Relaxed surfaces of Sc3SbO7 (C2221)

Miller indices refer to the conventional cell with roughly a = 7.2 Å, b = 10.0 Å, c = 7.1 Å. A slab's termination, or an adsorbate's site, needn't be the most stable one. Unless it was free, the lattice is the bulk crystal's, which may come from another functional.

A (011) slab (56 O, 8 Sb and 24 Sc atoms), relaxed in r2SCAN with the first 38 atoms held:
88
Lattice="7.1421 0 0 0 12.255 0 0 0 25.5589" pbc="T T F"
O 0 8.136 10.63
O 3.571 1.887 10.716
O 1.497 5.226 10.8
O 5.755 5.318 10.802
Sc 1.91 7.234 11.229
Sc 3.38 4.078 11.334
Sb 7.136 4.078 11.334
Sc 5.232 7.271 11.282
Sc 0.191 10.206 11.334
Sb 3.577 10.206 11.334
Sc 1.91 0.923 11.439
Sc 5.232 0.886 11.386
O 5.755 2.839 11.866
O 1.497 2.931 11.868
O 0 0.021 12.038
O 3.571 6.27 11.952
O 2.074 9.322 12.24
O 4.958 9.293 12.327
O 3.571 11.893 12.31
O 0 4.441 13.249
O 1.387 7.04 13.232
O 5.645 7.012 13.319
O 3.571 4.057 13.521
O 0 10.064 13.606
O 5.068 1.148 13.691
O 2.184 1.239 13.693
Sc 5.481 3.156 14.12
Sb 3.565 0 14.225
Sc 6.951 0 14.225
Sc 1.661 3.193 14.173
Sb 0.006 6.127 14.225
Sc 3.762 6.127 14.225
Sc 1.661 9.062 14.277
Sc 5.481 9.099 14.329
O 0 2.191 14.843
O 2.184 11.016 14.757
O 5.068 11.107 14.759
O 3.571 8.198 14.929
O 0.007 0.199 7.387
O 1.506 3.074 7.51
O 5.499 2.985 7.645
O 5.177 9.285 7.815
O 2.3 9.54 7.767
O 7.111 5.998 8.042
O 3.623 0.04 8.074
Sb 0.019 1.992 8.225
Sb 3.589 8.289 8.357
Sc 5.532 11.424 8.422
Sc 1.693 11.468 8.421
Sc 1.601 4.886 8.569
Sc 6.894 8.119 8.594
Sc 3.769 1.977 8.667
Sc 5.53 4.91 8.683
O 2.231 6.955 8.69
O 5.021 7.023 8.943
O 0.04 10.285 9.118
O 3.562 4.204 9.246
O 5.733 1.134 9.391
O 1.386 1.158 9.41
O 7.139 3.655 9.441
O 3.531 8.534 10.309
O 5.029 11.086 10.406
O 2.074 11.116 10.458
O 5.645 5.218 15.101
O 1.458 5.248 15.153
O 7.102 7.799 15.25
O 3.568 0.424 16.118
O 4.957 2.92 16.149
O 2.162 2.944 16.168
O 7.133 12.129 16.313
O 3.611 6.049 16.441
O 1.45 9.31 16.616
Sc 0.198 2.102 16.891
O 5.802 9.378 16.869
Sc 1.959 11.424 16.876
Sc 3.323 8.214 16.965
Sc 5.172 11.448 16.99
Sc 1.961 4.91 17.137
Sc 5.264 4.866 17.138
Sb 0.018 8.044 17.201
Sb 3.59 2.086 17.334
O 0.051 4.038 17.484
O 3.54 10.335 17.517
O 1.605 7.048 17.743
O 5.871 6.794 17.792
O 1.928 1.094 17.914
O 5.077 1.005 18.049
O 3.578 3.879 18.172

A (110) slab (28 O, 4 Sb and 12 Sc atoms), relaxed in r2SCAN with the first 19 atoms held:
44
Lattice="6.1435 0 0 0 7.0867 0 0 0 26.4761" pbc="T T F"
Sb 4.064 0 11.314
Sc 1.179 1.739 11.342
Sb 4.072 3.543 11.325
Sc 0.813 5.283 11.297
O 5.947 3.261 11.681
O 5.951 0.228 11.814
O 3.407 1.772 11.791
O 3.801 3.826 13.215
O 3.925 6.859 13.262
O 1.164 1.772 13.394
O 1.043 5.315 13.48
Sc 3.11 1.804 14.045
Sc 6.032 0 14.07
Sc 0.111 3.543 14.381
Sc 3.034 5.347 14.405
O 5.101 1.772 14.97
O 4.98 5.315 15.057
O 2.343 0.283 15.236
O 2.219 3.316 15.189
O 3.368 2.116 7.381
O 6.006 7.007 7.508
O 3.007 5.334 7.975
Sc 5.104 1.664 8.175
Sc 4.92 5.646 8.545
Sc 1.658 6.831 8.512
Sc 2.456 3.385 8.557
O 1.048 1.777 9.168
O 0.641 5.231 9.242
O 4.29 0.348 9.433
O 4.386 3.266 9.391
O 2.219 3.793 10.824
O 4.696 5.335 10.853
O 2.177 6.787 10.876
O 2.918 5.309 16.458
O 0.106 3.655 16.567
O 0.121 6.96 16.618
Sc 5.272 1.742 17.009
Sc 5.006 5.322 17.002
Sb 2.035 6.992 17.15
Sb 2.029 3.645 17.175
O 3.888 3.271 17.636
O 3.89 0.23 17.688
O 1.356 1.782 17.737
O 1.332 5.273 18.263

A (332) slab (84 O, 12 Sb and 36 Sc atoms), relaxed in r2SCAN with the first 48 atoms held:
132
Lattice="6.1435 0 0 -2.1594 24.23 0 0 0 25.1159" pbc="T T F"
O 3.035 14.027 10.649
O 2.189 7.538 10.85
O -0.744 17.946 10.867
O 4.176 20.164 10.978
Sc 3.11 1.669 11.16
O 4.211 11.453 11.189
O -0.227 15.487 11.198
Sb 4.064 7.615 11.298
Sb -0.08 19.725 11.307
O 3.801 3.842 11.401
Sc -1.117 13.611 11.476
O 1.796 19.305 11.485
O 0.183 23.993 11.475
O 0.577 21.508 11.738
O -0.192 7.575 11.846
O 5.101 1.197 11.956
O 0.828 13.271 12.032
Sc 1.881 15.299 12.016
Sc 2.806 21.264 12.117
Sc 1.179 9.127 12.157
Sc 0.111 3.034 12.289
O 1.043 5.021 12.349
O 3.156 17.177 12.273
O -1.963 22.762 12.549
O 3.407 8.94 12.567
O 2.184 11.158 12.678
O 2.219 2.447 12.889
O 3.925 6.481 12.897
Sc -1.042 16.893 12.86
Sb 4.072 10.719 13.007
Sb -0.087 22.839 12.998
O -0.351 19.066 13.101
Sc 3.034 4.606 13.176
O -0.196 10.3 13.184
O 4.335 14.987 13.175
O 4.729 12.502 13.438
O 1.8 22.799 13.546
O 4.98 4.265 13.732
Sc -0.111 6.293 13.716
O 0.949 16.421 13.656
Sc 0.813 12.258 13.817
Sc 5.33 0.121 13.857
O 1.164 8.171 13.973
Sc 2.103 18.259 13.989
O 3.035 20.245 14.048
O 2.189 13.756 14.249
O -0.744 24.164 14.266
O 0.192 2.152 14.377
O 0.518 12.755 6.338
O 3.33 0.738 6.455
O -0.062 2.103 7.642
O 4.006 14.102 7.643
Sb -0.347 13.54 7.71
Sb 4.377 1.346 7.791
O 4.497 5.511 7.834
O -0.269 9.592 7.951
Sc 1.354 19.717 8.051
O 2.034 21.66 8.083
Sc 5.137 7.461 8.245
O 0.474 17.93 8.228
O 0.705 15.072 8.372
O 3.39 2.742 8.803
O 0.789 7.321 8.755
O 3.082 19.32 8.757
Sc 1.167 3.067 8.888
Sc 1.456 9.331 8.858
Sc 2.862 15.086 8.918
O 2.792 10.985 8.996
O 4.227 16.494 9.146
Sc 3.825 21.275 9.124
O -1.092 22.958 9.232
Sc 4.811 10.662 9.331
O 4.32 0.332 9.425
O 2.16 4.866 9.42
O -0.34 12.644 9.425
O 0.087 20.47 9.437
Sb 4.074 4.546 9.471
Sb -0.022 16.616 9.508
Sc 0.92 22.549 9.531
O 4.238 8.712 9.709
O -0.223 4.026 9.927
O 4.785 6.255 10.146
O 1.841 16.526 10.175
O 1.19 1.834 10.422
Sc 0.841 6.047 10.433
Sc 3.233 18.136 10.442
O 0.73 10.228 10.472
O 2.76 22.359 10.468
Sc -2.062 24.099 10.599
Sc 2.049 11.951 10.665
O -0.293 21.599 14.511
Sc 3.024 7.915 14.659
Sb 4.042 13.847 14.745
O 3.897 1.257 14.777
Sb 2.014 1.737 14.794
O 3.885 9.913 14.758
O 3.991 17.734 14.829
O 2.178 5.993 14.872
Sc -1.235 19.831 14.986
O -0.201 13.701 15.232
O 2.693 3.508 15.395
O 5.163 7.28 15.479
Sc 2.284 21.651 15.5
Sc 4.916 3.097 15.639
Sc 0.284 9.289 15.566
O 1.115 11.188 15.606
O 1.038 19.068 15.58
O 3.266 23.51 15.719
Sc 1.249 14.802 16.137
O 3.454 15.217 16.056
Sc -0.908 22.816 16.115
O 0.185 4.526 16.159
O 3.911 12.461 16.162
O 2.127 8.794 16.328
O 4.078 21.145 16.335
O 1.954 0.856 16.535
Sb 2.031 5.06 16.523
Sc 3.222 10.536 16.477
Sb 4.153 16.967 16.598
O -0.152 16.299 16.714
Sc 3.955 0.335 16.759
Sc -0.22 12.178 16.805
O 0.978 22.558 16.785
Sc 5.423 6.132 17.07
O 5.163 10.229 17.072
O 4.845 1.96 17.187
O 3.792 5.034 17.245
Sc 0.767 18.117 17.185
O -1.2 18.602 17.244
O 1.018 13.51 17.504
O 2.478 17.125 17.492
O 1.158 6.187 17.795

A (221) slab (56 O, 8 Sb and 24 Sc atoms), relaxed in r2SCAN with the first 36 atoms held:
88
Lattice="6.1435 0 0 1.9921 15.3187 0 0 0 25.2349" pbc="T T F"
O 4.176 13.541 10.595
O 4.335 2.083 10.665
O 5.399 11.324 10.731
O 3.035 7.405 10.949
O 0.949 3.561 10.984
Sb 6.064 13.141 10.971
Sc 2.103 5.424 11.11
O 1.796 12.744 11.194
O 6.721 14.961 11.202
O 5.917 8.917 11.333
Sc 2.806 14.761 11.605
O 4.211 4.907 11.772
Sc 5.026 7.084 11.817
O 2.189 0.978 11.869
Sc 1.881 8.821 12.167
O 3.156 10.716 12.214
Sb 4.064 1.104 12.306
O 6.972 6.807 12.408
Sc 5.102 10.499 12.829
O 5.793 12.685 12.827
O 5.951 1.125 12.855
Sc 1.179 2.703 12.992
O 2.184 4.779 13.284
O 3.407 2.563 13.42
O 4.335 8.64 13.353
O 3.035 13.962 13.638
Sb 4.072 4.379 13.66
O 7.093 10.118 13.672
Sc 2.103 11.981 13.799
O 5.947 3.982 13.883
O 4.729 6.199 13.891
O 3.925 0.155 14.021
Sc 0.813 5.999 14.294
O 4.211 11.464 14.46
Sc 5.026 13.641 14.506
O 2.189 7.535 14.557
O 1.408 5.979 7.374
O 2.005 14.68 7.51
O 2.075 2.926 7.653
Sc 2.98 4.75 7.684
Sc 7.467 12.769 7.746
O 5.05 4.681 7.878
O 4.12 7.106 7.937
O 6.583 11.008 8.107
Sb 5.903 6.415 8.207
O 3.065 0.73 8.473
O 3.06 12.435 8.48
O 6.791 8.19 8.559
Sc 3.811 14.402 8.614
Sc 5.067 0.487 8.846
O 5.998 2.439 8.808
O 6.203 13.664 9.03
Sc 2.848 8.24 9.079
O 4.2 9.673 9.182
Sc 1.8 2.197 9.503
Sb 6.105 9.821 9.52
O 3.025 4.53 9.576
O 0.763 0.311 9.801
Sc 5.151 3.921 10.043
O 6.057 5.97 10.071
O 1.842 9.813 10.176
Sc 3.232 11.447 10.283
Sc 6.148 0.291 14.83
O 1.251 1.919 14.865
Sb 4.048 7.633 15.033
O 6.937 13.122 15.199
O 3.811 3.805 15.483
O 5.955 7.613 15.508
Sc 3.137 1.764 15.677
O 3.964 14.997 16.057
O 5.137 1.423 16.169
O 1.12 5.125 16.202
Sc 1.263 8.868 16.217
O 3.562 9.067 16.288
Sb 4.203 10.884 16.308
Sc 6.392 3.165 16.422
O 2.327 11.178 16.46
O 3.942 6.423 16.588
O 5.998 10.446 16.744
Sc 6.993 12.401 16.974
Sc 3.211 4.572 17.142
O 4.756 12.639 17.132
O 2.126 2.772 17.213
Sc 5.962 6.27 17.253
O 5.169 4.367 17.749
O 1.037 7.749 17.742
O 2.013 13.689 17.909
Sb 3.808 14.335 17.881

A (332) slab (84 O, 12 Sb and 36 Sc atoms), relaxed in r2SCAN with the first 48 atoms held:
132
Lattice="6.1435 0 0 -2.1594 24.23 0 0 0 24.9875" pbc="T T F"
O 3.407 2.722 10.738
O 4.181 16.544 10.721
O 2.184 4.94 10.85
Sc 5.102 10.675 11.032
O 3.925 0.262 11.069
O 0.059 20.459 11.061
Sb 4.072 4.5 11.179
Sb -0.087 16.62 11.17
O 4.335 8.769 11.347
O -0.351 12.848 11.273
Sc 0.875 22.617 11.348
O -0.196 4.081 11.356
O 4.729 6.284 11.61
O 1.8 16.581 11.717
O 0.949 10.203 11.828
Sc 6.032 0.075 11.888
O 2.82 22.277 11.904
Sc 0.813 6.04 11.989
Sc 3.171 18.133 12.029
O 1.164 1.953 12.145
Sc 2.103 12.04 12.161
O 3.035 14.027 12.22
O 2.189 7.538 12.421
O -0.744 17.946 12.438
O 4.176 20.164 12.549
Sc 3.11 1.669 12.732
O 4.211 11.453 12.76
O -0.227 15.487 12.769
Sb 4.064 7.615 12.869
Sb -0.08 19.725 12.879
O 3.801 3.842 12.973
Sc -1.117 13.611 13.047
O 0.183 23.993 13.047
O 1.796 19.305 13.056
O 0.577 21.508 13.31
O -0.192 7.575 13.417
O 5.101 1.197 13.528
O 0.828 13.271 13.603
Sc 1.881 15.299 13.587
Sc 1.179 9.127 13.728
Sc 2.806 21.264 13.689
O 3.156 17.177 13.844
Sc 0.111 3.034 13.86
O 1.043 5.021 13.92
O 3.407 8.94 14.138
O -1.963 22.762 14.121
O 2.184 11.158 14.249
Sc -1.042 16.893 14.431
O 2.518 21.779 6.192
O -0.139 23.128 7.474
Sb 0.18 10.301 7.58
O 1.938 11.031 7.639
Sb 1.646 22.552 7.568
O 0.361 14.504 7.696
O 1.718 18.595 7.815
Sc 5.502 4.511 7.942
O 0.027 6.467 7.949
O 4.631 2.717 8.11
Sc 0.981 16.464 8.124
O 2.697 24.085 8.231
O 1.091 4.116 8.631
O 2.779 16.328 8.625
O -0.769 11.74 8.661
Sc 3.443 18.338 8.728
Sc 3.146 12.075 8.801
Sc -1.287 24.086 8.767
O -1.358 19.984 8.86
O 2.237 1.27 9.014
Sc 1.839 6.061 9.003
O 3.059 7.759 9.082
Sc 0.661 19.67 9.201
O 4.229 5.262 9.314
O 0.122 9.348 9.292
Sb -0.08 13.538 9.334
O 4.156 13.888 9.291
O 1.646 21.652 9.28
Sb 4.132 1.391 9.379
Sc 5.069 7.354 9.445
O 0.091 17.722 9.587
O 1.77 13.056 9.825
O 5.997 1.293 10.043
O 0.618 15.263 10.009
Sc 1.241 2.907 10.318
O 0.777 7.14 10.341
O 3.169 10.86 10.347
Sc 2.829 15.052 10.303
O 2.719 19.233 10.338
Sc 2.053 8.909 10.44
Sc 4.051 20.958 10.53
O -1.108 22.989 10.458
O 3.89 6.397 14.416
O -0.257 18.905 14.616
Sb -0.113 22.853 14.624
O 2.015 2.495 14.672
O -0.237 10.289 14.653
Sb 4.012 10.744 14.663
O 4.21 15.005 14.72
Sc 2.971 4.578 14.899
O 1.792 22.724 15.106
O 4.684 12.525 15.259
O 1.006 16.283 15.322
O 5.159 3.775 15.384
Sc 0.25 6.326 15.352
Sc 2.34 18.29 15.443
Sc 0.776 12.153 15.471
O 3.132 20.196 15.475
O 1.234 8.282 15.627
O 1.466 0.003 15.935
Sc 3.141 7.548 15.996
O 2.184 13.587 15.972
O -0.224 21.455 16.032
Sc 3.229 23.841 16.024
O 2.05 5.906 16.182
O 4.162 17.78 16.185
Sc -0.899 19.513 16.346
O 3.979 9.886 16.413
Sb 4.036 14.091 16.376
Sb 2.175 1.763 16.457
O 4.01 1.121 16.667
Sc -0.151 9.439 16.657
Sc 1.789 21.185 16.673
O 5.127 6.014 16.912
O 5.007 7.481 16.932
Sc 1.274 15.162 16.931
O 1.044 19.226 16.937
O 2.954 3.447 17.007
Sc 4.932 3.001 17.078
O 0.735 11.033 17.055
O -0.346 14.053 17.1
O 0.499 1.966 17.34
O 3.012 22.533 17.373
O 3.154 15.192 17.663

A (101) slab (70 O, 10 Sb and 30 Sc atoms), relaxed in r2SCAN with the first 36 atoms held:
110
Lattice="9.9981 0 0 0 10.0614 0 0 0 27.4763" pbc="T T F"
O 1.319 3.847 11.999
O 3.754 8.838 12.116
O 8.679 4.245 12.4
O 6.244 9.159 12.439
O 1.43 1.248 12.481
O 4.187 1.248 12.481
O 8.716 1.248 12.481
O 6.244 3.398 12.522
O 0.812 6.279 12.481
O 3.569 6.279 12.481
O 6.281 6.279 12.481
O 8.679 8.312 12.561
O 3.754 3.719 12.845
O 1.319 8.71 12.962
Sc 2.364 5.077 13.628
Sc 4.999 7.662 13.603
Sc 2.635 0.092 13.673
Sb 4.999 2.491 13.743
Sb 0 7.531 13.734
Sc 7.363 4.945 13.849
Sc 7.634 9.931 13.803
Sc 0 2.36 13.873
O 6.318 1.312 14.514
O 8.753 6.303 14.631
O 3.68 1.71 14.916
O 1.245 0.863 15.037
O 1.282 3.744 14.996
O 5.811 3.744 14.996
O 8.568 3.744 14.996
O 1.245 6.624 14.954
O 3.717 8.774 14.996
O 6.429 8.774 14.996
O 9.186 8.774 14.996
O 3.68 5.777 15.076
O 8.753 1.184 15.36
O 6.318 6.175 15.477
O 4.055 5.939 7.541
O 6.203 8.429 7.535
O 8.692 3.812 7.585
O 4.298 1.694 7.716
O 8.79 6.722 7.85
O 1.53 3.411 8.001
O 8.589 1.102 8.187
O 3.41 8.808 8.239
Sc 2.851 0.594 8.365
Sb 9.844 2.561 8.433
Sb 4.808 7.472 8.474
Sc 7.761 5.252 8.605
Sc 7.208 9.761 8.639
Sc 2.699 4.983 8.664
Sc 5.107 2.532 9.219
Sc 9.796 7.487 9.219
O 0.989 1.292 9.548
O 6.169 6.375 9.575
O 6.566 3.813 9.815
O 1.168 5.823 9.85
O 8.449 8.899 9.938
O 3.72 3.83 10.041
O 3.695 6.628 9.972
O 5.666 8.751 9.959
O 3.702 1.029 10.146
O 9.313 3.417 10.134
O 6.353 1.171 10.348
O 1.163 8.676 10.258
O 8.667 6.184 10.454
Sc 4.944 5.305 11.113
Sc 7.24 7.628 11.117
Sc 0.187 0.011 11.238
Sc 7.609 2.735 11.232
Sb 9.997 4.954 11.185
Sb 4.996 10.032 11.2
Sc 2.381 7.462 11.306
Sc 2.673 2.496 11.4
Sc 9.96 5.125 15.996
Sc 7.302 2.487 16.115
Sc 7.695 7.549 16.224
Sc 5.061 9.738 16.183
Sb 5.02 5.04 16.268
Sb 0.002 10.051 16.281
Sc 2.184 2.458 16.429
Sc 2.787 7.408 16.411
O 1.267 8.713 16.835
O 3.682 3.838 17.059
O 5.94 1.231 17.249
O 8.975 6.377 17.279
O 6.363 4.062 17.432
O 6.323 8.563 17.452
O 8.772 9.179 17.538
O 0.676 1.264 17.566
O 0.63 3.817 17.551
O 4.489 6.361 17.598
O 3.827 8.858 17.739
O 1.833 6.344 17.932
O 3.148 1.587 18.128
O 8.144 1.958 18.13
Sc 4.766 2.604 18.306
Sc 0.312 7.615 18.324
Sc 7.199 0.101 18.455
Sb 9.649 2.876 18.876
Sb 5.13 8.009 18.977
Sc 1.76 0.437 19.142
Sc 3.311 5.513 19.054
Sc 6.746 4.892 19.308
O 6.566 6.785 19.446
O 4.845 4.128 19.63
O 0.864 8.905 19.644
O 8.572 4.159 19.765
O 5.841 9.625 19.791
O 3.824 7.085 20.043
O 0.753 1.975 20.096

A (311) slab (70 O, 10 Sb and 30 Sc atoms), relaxed in r2SCAN with the first 41 atoms held:
110
Lattice="9.379 0 0 -0.0256 12.2549 0 0 0 25.9785" pbc="T T F"
O 3.682 5.326 11.041
Sb 9.364 6.127 11.026
O 5.627 7.021 11.101
O 0.551 10.065 11.256
O 0.893 4.442 11.392
O 5.076 1.156 11.492
O 6.61 9.318 11.507
Sc 5.871 5.014 11.646
Sc 6.052 11.325 11.725
O 2.022 0.025 11.853
O 7.922 5.212 11.924
Sb 2.667 4.084 12.115
O 6.748 2.928 12.182
Sc 2.579 10.211 12.298
O 3.307 8.143 12.389
Sc 8.679 9.061 12.536
Sc 8.788 3.192 12.576
O 0.376 7.041 12.681
O 4.436 3.726 12.85
O 8.032 11.013 12.837
Sc 5.402 8.168 13.045
O 4.753 10.358 12.986
O 9.037 1.239 13.242
Sb 5.339 2.041 13.227
O 1.603 2.934 13.302
O 5.906 5.978 13.457
O 6.248 0.356 13.593
O 2.586 5.231 13.709
O 1.026 9.324 13.694
Sc 1.847 0.927 13.847
Sc 2.027 7.238 13.927
O 3.897 1.125 14.126
O 7.351 8.193 14.054
Sb 7.996 12.252 14.316
O 2.698 11.096 14.383
Sc 7.934 6.124 14.499
O 8.662 4.056 14.59
Sc 4.655 4.974 14.738
Sc 4.738 11.36 14.777
O 5.73 2.954 14.882
O 4.008 6.926 15.039
Sb 1.381 0.076 7.366
O 2.961 11.244 7.479
O 0.802 7.77 7.715
O 5.628 10.944 7.841
Sc 1.596 6.056 8.248
O 0.132 11.065 8.192
O 1.971 3.977 8.267
Sc 7.334 4.785 8.495
Sc 7.459 11.237 8.469
O 7.973 2.815 8.565
O 3.547 6.072 8.599
O 6.875 6.662 8.598
Sb 4.074 10.285 8.723
O 7.754 9.394 8.886
O 1.597 1.044 9.042
O 4.721 2.004 9.02
O 4.935 8.584 9.141
Sc 3.791 4.042 9.158
Sc 0.54 9.025 9.205
O 9.131 5.181 9.257
Sc 0.536 2.987 9.372
O 2.604 9.278 9.505
O 5.944 4.174 9.758
Sb 6.69 8.101 9.844
Sc 6.521 2.111 9.984
O 1.518 6.95 10.138
Sc 3.432 0.976 10.229
O 7.335 12.196 10.218
Sc 3.553 7.308 10.288
O 4.27 11.272 10.349
O 2.805 2.862 10.636
O 8.485 7.799 10.612
O 9.084 2.006 10.892
Sc -0.011 12.248 11.315
O 0.401 11.882 14.977
O 0.48 6.383 15.247
Sc 1.105 4.068 15.546
O 5.06 9.417 15.512
Sb 1.243 10.175 15.468
O 6.911 11.112 15.456
O 1.985 1.981 15.624
O 2.223 8.521 15.812
O 7.959 1.159 15.937
O 6.574 5.359 15.942
O 9.169 9.224 16.334
Sc 7.375 3.2 16.366
O 3.649 4.086 16.362
Sc 4.06 2.032 16.465
Sb 4.039 8.204 16.626
Sc 7.125 9.352 16.577
O 4.591 12.194 16.631
Sc 1.011 1.164 17.025
O 0.004 2.955 16.96
Sc 0.773 7.1 17.032
O 1.607 11.295 17.075
Sc 6.599 0.131 17.175
O 5.847 7.72 17.305
O 5.909 2.072 17.405
O 1.3 5.091 17.373
O 2.887 7.013 17.709
Sb 6.674 5.961 17.803
O 8.274 7.023 17.808
O 3.75 9.626 17.92
O 2.754 1.28 18.029
Sc 3.218 5.094 17.991
O 6.961 10.705 18.002
Sc 3.311 11.507 17.998
O 7.48 4.249 18.168
O 5.07 5.48 18.705

A (331) slab (84 O, 12 Sb and 36 Sc atoms), relaxed in r2SCAN with the first 47 atoms held:
132
Lattice="6.1435 0 0 1.9921 22.0402 0 0 0 25.9397" pbc="T T F"
Sc 6.957 19.54 10.941
O 2.189 21.097 11.015
O 7.187 12.159 11.187
O 3.925 13.706 11.384
Sb 4.064 21.275 11.434
O 2.343 6.842 11.554
Sc 6.255 10.213 11.589
O 5.101 8.348 11.69
Sc 5.33 0.906 11.919
O 6.336 3.002 11.956
O 7.307 15.6 12.038
O 5.951 21.363 11.976
Sc 3.034 11.947 12.088
Sc 6.032 13.713 12.223
O 2.219 9.78 12.308
O 1.415 0.818 12.361
Sb 2.079 2.65 12.378
O 2.736 4.485 12.385
O 3.801 17.629 12.407
O 3.955 2.284 12.648
O 4.98 11.744 12.708
Sc 3.11 15.459 12.675
Sc 4.965 4.336 12.81
O 6.34 5.893 12.884
O 7.187 18.995 13.056
Sb 2.072 6.071 13.302
O 3.925 20.542 13.252
O 2.343 13.678 13.423
Sc 6.255 17.049 13.458
O 5.101 15.184 13.559
O 3.959 6.159 13.845
Sc 5.33 7.742 13.788
O 6.336 9.838 13.825
O 5.315 0.396 13.907
Sc 3.034 18.782 13.957
Sc 6.032 20.549 14.092
O 1.415 7.654 14.23
Sb 2.079 9.486 14.247
O 2.219 16.616 14.177
O 1.809 2.425 14.276
O 2.736 11.321 14.254
Sc 1.117 0.255 14.544
O 3.955 9.12 14.516
O 4.98 18.58 14.576
Sc 4.965 11.172 14.679
O 6.34 12.728 14.752
O 5.194 3.791 14.925
O 6.248 8.174 7.376
Sb 4.453 7.535 7.474
O 4.163 0.407 7.735
O 3.496 9.363 7.781
O 3.172 20.554 7.801
Sc 1.272 9.531 8.176
O 7.457 17.014 8.151
Sc 2.07 18.772 8.17
O 0.971 1.982 8.305
O 5.965 10.93 8.332
O 2.246 11.533 8.283
O 4.674 16.043 8.285
Sc 5.068 20.891 8.351
O 4.711 12.987 8.488
O 4.223 17.407 8.544
Sc 6.096 0.268 8.568
Sb 4.079 11.103 8.585
O 4.15 3.712 8.721
Sc 3.188 1.91 8.832
O 6.791 19.967 8.87
O 2.196 14.232 9.102
Sc 6.951 12.79 9.198
O 4.298 7.199 9.384
Sb 4.055 14.531 9.537
Sc 6.101 3.314 9.587
O 1.057 5.23 9.585
O 2.394 0.156 9.767
Sc 7.32 16.168 9.865
O 5.108 1.471 9.975
Sc 3.045 4.821 10.041
O 1.285 9.075 10.029
O 5.966 14.458 10.107
O 2.331 18.387 10.187
O 2.324 2.895 10.448
O 4.065 10.655 10.437
O 4.717 19.695 10.414
Sb 4.153 17.823 10.535
O 3.353 16.013 10.6
Sc 6.12 6.515 10.673
O 4.873 5.018 10.906
Sc 3.21 8.514 10.872
O 6.014 17.507 10.87
Sc 4.424 1.953 15.032
O 1.849 5.316 15.078
Sb 2.052 12.902 15.186
O 2.001 20.473 15.236
Sc 5.266 14.638 15.499
O 4.842 21.421 15.451
O 5.437 7.399 15.74
O 3.937 13.04 15.716
O 6.28 16.685 15.664
O 7.431 14.515 16.003
O 0.221 1.431 16.138
Sc 1.032 3.782 16.097
Sc 4.243 5.498 16.096
O 1.898 9.465 16.121
Sb 2.025 16.357 16.179
O 2.684 18.193 16.189
O 3.93 15.954 16.348
Sc 4.903 18.034 16.463
Sc 1.057 6.931 16.676
O 5.295 10.678 16.677
O 3.729 1.328 16.774
O 3.177 3.991 16.925
O 6.139 5.274 17.003
Sc 4.412 8.604 17.033
O 3.136 7.054 17.054
Sb 2.032 19.908 17.056
O 1.907 12.327 17.17
O 6.39 19.237 17.237
Sc 5.234 21.496 17.422
Sc 4.051 11.874 17.642
Sc 1.187 10.101 17.74
O 3.839 19.814 17.663
O 6.285 8.447 17.984
O 1.537 15.946 18.019
O 7.43 21.474 17.959
Sb 0.174 1.291 18.094
O 1.131 2.956 18.098
O 5.395 13.407 18.138
Sc 7.17 14.002 18.075
Sc 3.161 2.552 18.206
O 3.144 10.294 18.396
O 1.888 0.491 18.543
O 4.874 1.841 19.174

A (120) slab (70 O, 10 Sb and 30 Sc atoms), relaxed in r2SCAN with the first 42 atoms held:
110
Lattice="7.0867 0 0 0 17.4356 0 0 0 25.2178" pbc="T T F"
O 3.771 10.658 10.723
O 0.283 14.89 10.733
O 3.316 15.023 10.73
Sc 3.543 17.279 10.671
O 6.804 10.61 10.846
O 1.772 9.183 11.226
Sc 1.804 2.92 11.403
O 1.772 4.972 11.437
Sc 1.739 11.434 11.545
O 1.772 0.735 11.611
O 5.315 5.057 11.559
Sc 5.283 11.794 11.625
O 5.315 0.82 11.733
Sc 5.347 2.872 11.767
O 5.315 14.044 11.944
O 3.261 12.618 12.324
O 6.859 8.205 12.44
O 3.826 8.338 12.437
O 0.228 12.569 12.447
Sc 0 5.949 12.499
Sb 0 14.515 12.605
Sb 3.543 14.505 12.613
Sc 3.543 5.636 12.719
O 0.283 3.247 12.781
O 3.316 3.379 12.778
O 3.771 16.451 12.77
O 6.804 16.402 12.894
O 1.772 14.976 13.274
Sc 1.804 8.713 13.45
O 1.772 10.764 13.485
O 5.315 10.849 13.607
Sc 1.739 17.226 13.593
Sc 5.283 0.15 13.672
O 1.772 6.527 13.659
O 5.315 6.612 13.781
Sc 5.347 8.664 13.815
O 5.315 2.401 13.991
O 3.261 0.974 14.371
O 0.228 0.926 14.495
Sc 0 11.741 14.547
O 6.859 13.997 14.488
O 3.826 14.13 14.485
O 3.09 1.588 7.317
Sc 1.83 0.166 7.463
O 0.359 1.362 7.588
O 5.33 2.882 7.616
O 5.355 7.141 7.568
O 5.352 11.116 7.632
Sc 5.34 9.048 7.868
O 3.601 13.829 8.347
O 7.075 13.868 8.327
Sb 6.999 2.941 8.535
Sb 3.632 2.971 8.482
O 3.652 4.868 8.602
O 0.171 9.389 8.643
O 3.436 9.421 8.601
O 6.953 4.848 8.657
Sc 3.764 11.756 8.762
Sc 6.902 11.823 8.753
O 2.044 16.733 9.111
O 1.774 3.299 9.156
Sc 5.283 6.156 9.157
Sc 1.822 14.345 9.29
Sc 5.33 14.549 9.362
Sc 1.763 5.573 9.558
O 1.767 12.236 9.604
O 5.342 16.611 9.704
O 5.339 12.552 9.802
O 5.321 8.255 9.97
O 3.213 6.889 10.078
O 3.846 2.274 10.25
O 6.799 2.286 10.31
O 0.278 6.814 10.283
Sb 0.033 8.739 10.474
Sb 3.517 8.752 10.462
Sc 6.857 17.309 10.816
Sc 3.314 11.711 14.402
Sb 3.576 2.845 14.744
Sb 7.061 2.833 14.756
O 3.821 4.771 14.935
O 3.256 9.298 14.908
O 0.302 9.31 14.968
O 6.757 4.695 15.139
O 1.777 3.33 15.248
O 1.796 16.468 15.416
O 1.799 12.409 15.514
O 5.31 16.784 15.614
Sc 5.307 6.012 15.66
Sc 1.786 14.471 15.855
Sc 5.366 14.675 15.927
Sc 1.74 5.429 16.061
O 5.317 8.285 16.062
O 5.588 12.287 16.107
Sc 3.359 17.197 16.465
Sc 0.221 17.264 16.456
O 3.715 2.195 16.575
O 6.979 2.164 16.616
O 0.109 6.716 16.615
O 3.409 6.736 16.561
Sb 0.089 8.613 16.736
Sb 3.456 8.644 16.683
O 0.058 15.191 16.871
O 3.532 15.152 16.89
Sc 1.797 2.536 17.35
O 1.809 0.468 17.586
O 1.787 8.703 17.602
O 3.902 10.222 17.629
O 1.812 4.443 17.65
Sc 5.373 11.419 17.754
O 6.634 9.996 17.901
